Relaxed structures: H3OI

In H3OI, a fraction x of the I atoms was replaced by Cl. Every composition used one cell of 10 atoms with 2 of these sites, and the atoms and the lattice relaxed.

H3OI (R3m), relaxed in rVV10 (our DFT code) (doubtful: it relaxed to a cell whose proportions differ from the given one's by over 8%):
{"group": "R3m", "cell": {"a": 5.362, "c": 9.7}, "sites": [["H", "9b", 0.2072, 0.1036, 0.9678], ["I", "3a", 0, 0, 0.5404], ["O", "3a", 0, 0, 0.005]]}

H3OI (R3m), relaxed in r2SCAN+rVV10 (VASP) (doubtful: it relaxed to a cell whose proportions differ from the given one's by over 8%):
{"group": "R3m", "cell": {"a": 5.33, "c": 9.586}, "sites": [["H", "9b", 0.2074, 0.1037, 0.9679], ["I", "3a", 0, 0, 0.542], ["O", "3a", 0, 0, 0.0033]]}

H3OI (R3m), relaxed in sX-LDA (VASP) (doubtful: it relaxed to a cell whose proportions differ from the given one's by over 8%):
{"group": "R3m", "cell": {"a": 5.304, "c": 9.411}, "sites": [["H", "9b", 0.2056, 0.1028, 0.9684], ["I", "3a", 0, 0, 0.5417], ["O", "3a", 0, 0, 0.0019]]}

H3OI (R3m), relaxed in LDA (CP2K) (doubtful: it relaxed to a cell whose proportions differ from the given one's by over 8%):
{"group": "R3m", "cell": {"a": 5.195, "c": 9.466}, "sites": [["H", "9b", 0.2164, 0.1082, 0.9681], ["I", "3a", 0, 0, 0.5384], ["O", "3a", 0, 0, 0.0062]]}

H6O2ICl (R3m), relaxed in rVV10 (our DFT code) (doubtful: two programs disagree under rVV10):
{"group": "R3m", "cell": {"a": 4.969, "c": 19.338}, "sites": [["Cl", "3a", 0, 0, 0.2273], ["H", "9b", 0.2195, 0.1098, 0.0019], ["H", "9b", 0.2198, 0.4395, 0.1971], ["I", "3a", 0, 0, 0.7319], ["O", "3a", 0, 0, 0.5145], ["O", "3a", 0, 0, 0.9805]]}

H6O2ICl (R3m), relaxed in r2SCAN+D3(BJ) (our DFT code) (doubtful: two programs disagree under rVV10):
{"group": "R3m", "cell": {"a": 4.935, "c": 19.554}, "sites": [["Cl", "3a", 0, 0, 0.7728], ["H", "9b", 0.1072, 0.5536, 0.1354], ["H", "9b", 0.1092, 0.2184, 0.9988], ["I", "3a", 0, 0, 0.2703], ["O", "3a", 0, 0, 0.0195], ["O", "3a", 0, 0, 0.484]]}

H6O2ICl (R3m), relaxed in PBEsol+D3(BJ) (VASP):
{"group": "R3m", "cell": {"a": 4.905, "c": 18.848}, "sites": [["Cl", "3a", 0, 0, 0.7749], ["H", "9b", 0.1002, 0.5501, 0.1357], ["H", "9b", 0.1092, 0.5546, 0.6644], ["I", "3a", 0, 0, 0.2695], ["O", "3a", 0, 0, 0.0197], ["O", "3a", 0, 0, 0.4844]]}

H6O2ICl (R3m), relaxed in r2SCAN+rVV10 (VASP):
{"group": "R3m", "cell": {"a": 4.937, "c": 18.852}, "sites": [["Cl", "3a", 0, 0, 0.7724], ["H", "9b", 0.1055, 0.5527, 0.1351], ["H", "9b", 0.1098, 0.2196, 0.9994], ["I", "3a", 0, 0, 0.269], ["O", "3a", 0, 0, 0.0206], ["O", "3a", 0, 0, 0.4833]]}

H6O2ICl (R3m), relaxed in sX-LDA (VASP):
{"group": "R3m", "cell": {"a": 4.899, "c": 18.67}, "sites": [["Cl", "3a", 0, 0, 0.2273], ["H", "9b", 0.2183, 0.1092, 0.0011], ["H", "9b", 0.2201, 0.4402, 0.1969], ["I", "3a", 0, 0, 0.7323], ["O", "3a", 0, 0, 0.5163], ["O", "3a", 0, 0, 0.9812]]}

H6O2ICl (R3m), relaxed in vdW-DF-C09 (SIESTA) (doubtful: it relaxed to a cell whose proportions differ from the given one's by over 8%):
{"group": "R3m", "cell": {"a": 4.932, "c": 17.798}, "sites": [["Cl", "3a", 0, 0, 0.7722], ["H", "9b", 0.0997, 0.5499, 0.134], ["H", "9b", 0.1085, 0.5543, 0.6661], ["I", "3a", 0, 0, 0.268], ["O", "3a", 0, 0, 0.0237], ["O", "3a", 0, 0, 0.4846]]}

H6O2ICl (R3m), relaxed in LDA (CP2K) (doubtful: it relaxed to a cell whose proportions differ from the given one's by over 8%):
{"group": "R3m", "cell": {"a": 4.84, "c": 18.303}, "sites": [["Cl", "3a", 0, 0, 0.7719], ["H", "9b", 0.0956, 0.5478, 0.1354], ["H", "9b", 0.1058, 0.5529, 0.6654], ["I", "3a", 0, 0, 0.268], ["O", "3a", 0, 0, 0.0218], ["O", "3a", 0, 0, 0.4847]]}

H3OCl (R3m), relaxed in rVV10 (our DFT code) (doubtful: two programs disagree under rVV10):
{"group": "R3m", "cell": {"a": 4.844, "c": 8.329}, "sites": [["Cl", "3a", 0, 0, 0.5519], ["H", "9b", 0.218, 0.4359, 0.6306], ["O", "3a", 0, 0, 0.0051]]}

H3OCl (R3m), relaxed in PBEsol+D3(BJ) (VASP):
{"group": "R3m", "cell": {"a": 4.769, "c": 8.307}, "sites": [["Cl", "3a", 0, 0, 0.5556], ["H", "9b", 0.2149, 0.4298, 0.63], ["O", "3a", 0, 0, 0.0035]]}

H3OCl (R3m), relaxed in r2SCAN+rVV10 (VASP) (doubtful: it relaxed to a cell whose proportions differ from the given one's by over 8%):
{"group": "R3m", "cell": {"a": 4.823, "c": 7.92}, "sites": [["Cl", "3a", 0, 0, 0.5529], ["H", "9b", 0.2179, 0.4359, 0.6305], ["O", "3a", 0, 0, 0.0045]]}
